Relaxed point defects in LiZr2Zn3 (P4332)

Each is one defect in a periodic cell, named by the atoms that it adds and removes. Nearby atoms may have rearranged, and its site needn't be the most stable one. Unless it was free, the lattice is the bulk crystal's, which may come from another functional.

One Li vacancy (Li7Zn24Zr16, net moment 18.6 μB), relaxed in r2SCAN:
47
Lattice="-7.3811 -7.3811 0 0 7.3811 7.3811 -7.3811 0 -7.3811" pbc="T T T"
Zr -9.257 -1.821 -5.552
Zr -12.887 -5.506 -5.506
Zn -10.126 -4.566 -4.591
Zn -11.972 -2.745 -4.566
Li -6.463 -0.924 -4.609
Zn -8.287 0.916 -4.631
Zr -7.346 3.658 -3.661
Zn -8.326 -0.97 -2.791
Zn -6.438 0.902 -2.768
Zn -11.947 -4.591 -2.745
Zr -9.202 -5.552 -1.876
Zr -9.194 1.81 -1.875
Zr -12.933 -1.876 -1.821
Zr -5.571 -1.875 -1.813
Zn -10.172 -0.945 -0.97
Zn -6.465 -4.631 -0.906
Zn -8.351 -2.791 -0.945
Zn -2.789 -0.923 -0.941
Li -11.99 0.918 -0.924
Li -4.612 0.927 -0.927
Zn -6.452 2.751 -0.905
Zn -8.322 4.592 -0.923
Zr -3.723 -3.661 0.035
Zr -7.411 -0.03 -0.03
Zr -3.715 3.721 0.016
Li -8.305 -4.609 0.918
Zn -6.479 -2.768 0.943
Zn -12.012 -0.906 0.916
Zn -4.63 -0.905 0.929
Zn -10.149 0.943 0.902
Zn -2.768 0.941 0.904
Li -8.308 2.769 0.927
Zn -6.477 4.613 0.941
Zr -9.256 -1.813 1.81
Zr -5.501 1.88 1.88
Li -6.454 -0.927 2.769
Zn -8.286 0.929 2.751
Zn -2.746 2.786 2.768
Zn -4.613 4.635 2.786
Zr -11.042 0.035 3.658
Zr -3.66 0.016 3.667
Zr -7.365 3.667 3.721
Zn -8.304 -0.941 4.592
Zn -6.44 0.904 4.613
Zn -4.595 2.768 4.635
Li -2.768 4.613 4.613
Zr -0.035 7.346 7.346

One Zr vacancy (Li8Zn24Zr15, net moment 16.2 μB), relaxed in r2SCAN:
47
Lattice="-7.3811 -7.3811 0 0 7.3811 7.3811 -7.3811 0 -7.3811" pbc="T T T"
Zr -9.238 -1.854 -5.569
Zr -12.876 -5.495 -5.495
Zn -10.132 -4.581 -4.615
Zn -11.996 -2.751 -4.581
Li -6.462 -0.924 -4.609
Zn -8.287 0.917 -4.64
Zr -7.39 3.672 -3.676
Zn -11.962 -4.615 -2.751
Li -10.149 -2.768 -2.768
Zn -8.308 -0.966 -2.804
Zn -6.431 0.925 -2.81
Zr -9.236 -5.569 -1.857
Zr -12.95 -1.857 -1.854
Zr -9.106 1.705 -1.806
Zr -5.676 -1.806 -1.725
Zn -10.185 -0.927 -0.966
Zn -6.423 2.821 -0.96
Zn -6.464 -4.64 -0.906
Zn -8.347 -2.804 -0.927
Zn -2.801 -0.92 -0.95
Li -11.99 0.919 -0.924
Li -4.684 0.916 -0.898
Zn -8.331 4.58 -0.92
Zr -3.709 -3.676 -0.009
Zr -3.733 3.731 0.072
Li -8.305 -4.609 0.919
Zn -12.021 -0.906 0.917
Zn -2.777 0.942 0.893
Zn -10.191 0.95 0.925
Li -8.279 2.697 0.916
Zn -6.488 4.604 0.942
Zn -6.456 -2.81 0.95
Zn -4.56 -0.96 0.958
Zr -9.187 -1.725 1.705
Zr -5.527 1.854 1.854
Li -6.465 -0.898 2.697
Zn -8.341 0.958 2.821
Zn -2.743 2.802 2.765
Zn -4.616 4.638 2.802
Zr -3.65 0.072 3.648
Zr -11.057 -0.009 3.672
Zr -7.309 3.648 3.731
Zn -8.301 -0.95 4.58
Zn -6.439 0.893 4.604
Zn -4.579 2.765 4.638
Li -2.776 4.605 4.605
Zr -0.039 7.342 7.342

One Zn vacancy (Li8Zn23Zr16, net moment 19.6 μB), relaxed in r2SCAN:
47
Lattice="-7.3811 -7.3811 0 0 7.3811 7.3811 -7.3811 0 -7.3811" pbc="T T T"
Zr -9.255 -1.817 -5.575
Zr -12.884 -5.509 -5.507
Zn -10.104 -4.593 -4.64
Zn -11.991 -2.755 -4.597
Li -6.458 -0.923 -4.613
Zn -8.292 0.916 -4.637
Zr -7.352 3.638 -3.644
Zn -11.981 -4.607 -2.751
Li -10.16 -2.782 -2.766
Zn -8.308 -0.953 -2.788
Zn -6.455 0.914 -2.772
Zr -9.205 -5.567 -1.871
Zr -9.219 1.802 -1.891
Zr -12.946 -1.892 -1.792
Zr -5.565 -1.871 -1.81
Zn -6.458 -4.64 -0.896
Zn -8.322 -2.803 -0.926
Zn -10.176 -0.933 -0.938
Zn -2.813 -0.896 -0.942
Li -11.994 0.912 -0.917
Li -4.705 1.008 -0.922
Zn -8.317 4.596 -0.929
Zr -3.712 -3.665 0.031
Zr -7.438 -0.091 -0.025
Zr -3.698 3.736 0.044
Li -8.212 2.767 0.838
Li -8.304 -4.618 0.933
Zn -12.006 -0.899 0.929
Zn -4.65 -0.887 0.911
Zn -10.124 0.949 0.893
Zn -2.793 0.952 0.896
Zn -6.462 4.617 0.932
Zn -6.477 -2.776 0.951
Zr -9.253 -1.824 1.825
Zr -5.479 1.87 1.936
Zn -8.267 0.934 2.732
Li -6.458 -0.938 2.783
Zn -2.741 2.784 2.778
Zn -4.609 4.634 2.798
Zr -11.043 0.039 3.662
Zr -3.664 0.02 3.669
Zr -7.351 3.655 3.716
Zn -8.307 -0.939 4.6
Zn -6.44 0.894 4.621
Zn -4.595 2.771 4.649
Li -2.757 4.611 4.627
Zr -0.033 7.352 7.355
